Relaxed structures: I-43d Sc4C3(100) on Cmc21 Si2N2O(110)

1 cell of Sc4C3(100) on 2 of Si2N2O(110), with [010] along [1-12]; the film is strained by +2.6% and −4.7% in the plane and +0.8% along its normal. The learned potential PET-MAD placed the film on the substrate, for up to three pairs of terminations. DFT then relaxed up to 6 Å on each side of the interface, with the rest of the substrate held and the rest of the film rigid, and the same atoms of each slab alone.

The interface (39 C, 32 N, 16 O, 52 Sc and 32 Si atoms), relaxed in r2SCAN+rVV10:
171
Lattice="4.8488 5.2174 0 -4.8488 5.2174 0 0 0 56" pbc="T T F"
N 0.728 2.258 7.433
N 0.728 7.476 7.433
Si 2.231 2.621 7.849
Si 2.231 7.838 7.849
O -2.034 4.103 7.959
O 2.815 4.103 7.959
N -1.668 6.679 8.591
N 3.181 6.679 8.591
Si 0.028 1.683 8.833
Si 0.028 6.901 8.833
Si -2.423 5.224 9.112
Si 2.426 5.224 9.112
N -4.104 5.407 9.4
N 0.745 5.407 9.4
O 0.22 2.77 10.067
O 0.22 7.987 10.067
Si -0.003 4.314 10.518
Si -0.003 9.531 10.518
N -1.681 4.71 10.576
N 3.168 4.71 10.576
N -4.102 4.506 12.056
N 0.747 4.506 12.056
Si -2.429 4.879 12.12
Si 2.42 4.879 12.12
O -2.17 6.391 12.65
O 2.679 6.391 12.65
N -1.675 3.775 13.211
N 3.174 3.775 13.211
Si -0.001 4.005 13.527
Si -0.001 9.223 13.527
Si -2.425 7.545 13.765
Si 2.423 7.545 13.765
N 0.749 2.558 14.081
N 0.749 7.776 14.081
O -4.594 5.16 14.641
O 0.255 5.16 14.641
Si -0.001 1.455 15.177
N -1.675 1.84 15.242
Si -0.001 6.672 15.177
N -1.675 7.058 15.242
N 0.749 1.605 16.718
N 0.749 6.823 16.718
Si -2.425 7.208 16.784
Si 2.423 7.208 16.784
O -2.17 3.503 17.319
O 2.679 3.503 17.319
N -1.675 6.105 17.879
N 3.174 6.105 17.879
Si -0.001 1.118 18.195
Si -0.001 6.335 18.195
Si -2.426 4.658 18.433
Si 2.423 4.658 18.433
N -4.1 4.888 18.749
N 0.749 4.888 18.749
O 0.255 2.272 19.31
O 0.255 7.489 19.31
Si 0.003 3.783 19.839
Si -0.011 9.003 19.843
N -1.677 4.111 19.889
N 3.177 4.242 19.936
N 0.748 3.973 21.383
Si -2.425 4.235 21.433
N 0.755 9.081 21.376
Si 2.429 4.341 21.501
O -2.21 5.78 21.851
O 2.666 5.747 22.286
N -1.662 8.324 22.439
N -1.675 3.18 22.573
Si 0.009 3.402 22.829
Si -0.027 8.609 22.818
Si -2.474 6.919 22.971
N 0.741 1.958 23.341
Si 2.553 6.97 23.383
N 0.801 7.279 23.614
O 0.022 9.77 23.948
O 0.206 4.559 24.011
N -1.81 6.391 24.459
Si -0.088 6.116 24.616
Si 0.248 0.869 24.682
N -1.433 1.553 24.887
C -2.808 5.622 25.354
Sc 0.894 8.527 25.649
Sc -1.023 3.819 25.831
C 0.256 6.259 26.335
Sc -1.753 7.358 26.597
Sc 1.906 4.793 26.659
C -0.65 9.44 26.935
C 0.723 2.919 26.983
Sc -1.046 1.544 27.407
Sc -3.515 5.365 27.494
C -2.312 3.464 27.704
Sc 0.812 7.367 28.398
Sc -0.557 4.81 28.462
C 1.882 5.462 28.815
C -1.689 6.701 28.805
Sc 1.326 2.71 29.178
Sc 3.74 4.259 29.169
C 0.103 0.881 29.56
Sc -1.652 2.16 30.255
Sc -2.99 4.82 30.289
C -0.561 4.097 30.598
C 0.773 8.098 30.596
Sc 1.303 5.283 30.978
Sc -1.092 6.919 30.977
C 2.532 3.493 31.444
Sc 0.773 2.208 32.059
Sc 4.29 4.777 32.058
C -2.983 5.484 32.411
C 3.196 6.718 32.412
Sc -1.124 4.313 32.791
Sc 1.336 7.888 32.792
C 0.107 6.1 33.255
Sc 1.863 4.812 33.871
Sc -1.649 7.389 33.871
C 0.77 2.876 34.226
C -0.556 9.329 34.226
Sc -1.092 1.702 34.604
Sc -3.546 5.283 34.605
C -2.317 3.493 35.071
Sc -0.559 4.777 35.685
Sc 0.773 7.426 35.686
C 1.866 5.484 36.038
C -1.653 6.718 36.039
Sc 1.336 2.671 36.419
Sc 3.725 4.313 36.418
C 0.107 0.882 36.882
Sc -1.649 2.172 37.498
Sc -2.986 4.812 37.498
C -0.556 4.112 37.853
C 0.77 8.093 37.853
Sc 1.303 5.283 38.232
Sc -1.092 6.919 38.231
C 2.532 3.493 38.698
Sc 0.773 2.208 39.313
Sc 4.29 4.777 39.312
C -2.983 5.484 39.665
C 3.196 6.718 39.666
Sc -1.124 4.313 40.045
Sc 1.336 7.888 40.046
C 0.107 6.1 40.51
Sc 1.863 4.812 41.125
Sc -1.649 7.389 41.125
C 0.77 2.876 41.48
C -0.556 9.329 41.48
Sc -1.092 1.702 41.858
Sc -3.546 5.283 41.859
C -2.317 3.493 42.325
Sc -0.559 4.777 42.939
Sc 0.773 7.426 42.941
C -1.674 6.656 43.237
C 1.824 5.493 43.334
Sc 1.381 2.679 43.66
Sc 3.731 4.34 43.671
C 0.066 0.948 44.234
Sc -1.746 2.18 44.683
Sc -2.976 4.941 44.807
C 0.731 8.266 45.029
C -0.692 4.158 45.231
Sc -0.992 6.944 45.407
C 2.523 3.362 45.649
Sc 1.31 5.153 45.59
Sc 0.515 2.198 46.444
Sc 4.121 4.705 46.551
C 3.001 6.583 46.892
C -3.109 5.495 47.114
Sc 1.448 8.158 47.069
Sc -0.926 4.611 47.48
C -0.089 6.684 47.708
C 1.177 3.787 47.976
Sc -2.189 7.322 48.173
Sc 1.708 5.723 48.594

The strained slab of I-43d Sc4C3(100) alone (39 C and 52 Sc atoms), relaxed in r2SCAN+rVV10:
91
Lattice="4.8488 5.2174 0 -4.8488 5.2174 0 0 0 38.4" pbc="T T F"
Sc -0.336 4.676 7.478
C -2.247 5.169 7.993
Sc 1.185 8.608 8.003
C 0.604 6.463 8.412
Sc -1.56 7.272 8.727
Sc 2.067 4.854 9.024
C -0.558 9.449 9.131
C 0.652 3.153 9.185
Sc -1.135 1.949 9.599
Sc -3.51 5.441 9.8
C -2.4 3.503 10.482
Sc -0.624 4.824 10.574
Sc 0.779 7.364 10.712
C -1.642 6.817 10.958
C 1.912 5.463 11.121
Sc 1.348 2.793 11.408
Sc 3.797 4.336 11.414
C 0.138 0.96 11.82
Sc -1.648 2.205 12.495
Sc -2.988 4.774 12.533
C -0.581 4.158 12.872
C 0.689 8.131 12.932
Sc 1.28 5.292 13.239
Sc -1.115 6.928 13.238
C 2.509 3.502 13.705
Sc 0.75 2.217 14.32
Sc 4.267 4.786 14.319
C -3.006 5.493 14.672
C 3.173 6.728 14.673
Sc -1.147 4.322 15.052
Sc 1.313 7.897 15.053
C 0.085 6.109 15.517
Sc 1.84 4.821 16.132
Sc -1.671 7.398 16.132
C 0.747 2.885 16.487
C -0.579 9.338 16.487
Sc -1.115 1.711 16.865
Sc -3.568 5.292 16.866
C -2.34 3.502 17.332
Sc -0.582 4.786 17.946
Sc 0.75 7.435 17.948
C 1.843 5.493 18.299
C -1.676 6.728 18.3
Sc 1.313 2.68 18.68
Sc 3.702 4.322 18.68
C 0.085 0.891 19.144
Sc -1.671 2.181 19.759
Sc -3.009 4.821 19.759
C -0.579 4.121 20.114
C 0.747 8.102 20.114
Sc 1.28 5.292 20.493
Sc -1.115 6.928 20.492
C 2.509 3.502 20.959
Sc 0.75 2.217 21.575
Sc 4.267 4.786 21.573
C -3.006 5.493 21.926
C 3.173 6.728 21.927
Sc -1.147 4.322 22.306
Sc 1.313 7.897 22.307
C 0.085 6.109 22.771
Sc 1.84 4.821 23.386
Sc -1.671 7.398 23.386
C 0.747 2.885 23.742
C -0.579 9.338 23.741
Sc -1.115 1.711 24.119
Sc -3.568 5.292 24.12
C -2.34 3.502 24.586
Sc -0.582 4.786 25.2
Sc 0.75 7.435 25.202
C -1.697 6.665 25.498
C 1.801 5.503 25.595
Sc 1.358 2.688 25.921
Sc 3.709 4.349 25.932
C 0.043 0.957 26.495
Sc -1.769 2.189 26.944
Sc -2.999 4.95 27.069
C 0.708 8.275 27.29
C -0.714 4.167 27.492
Sc -1.014 6.954 27.668
C 2.5 3.372 27.91
Sc 1.288 5.162 27.851
Sc 0.492 2.207 28.705
Sc 4.098 4.715 28.812
C 2.978 6.592 29.154
Sc 1.425 8.167 29.331
C -3.132 5.504 29.375
Sc -0.949 4.62 29.742
C -0.112 6.693 29.97
C 1.154 3.796 30.237
Sc -2.212 7.331 30.434
Sc 1.685 5.732 30.855
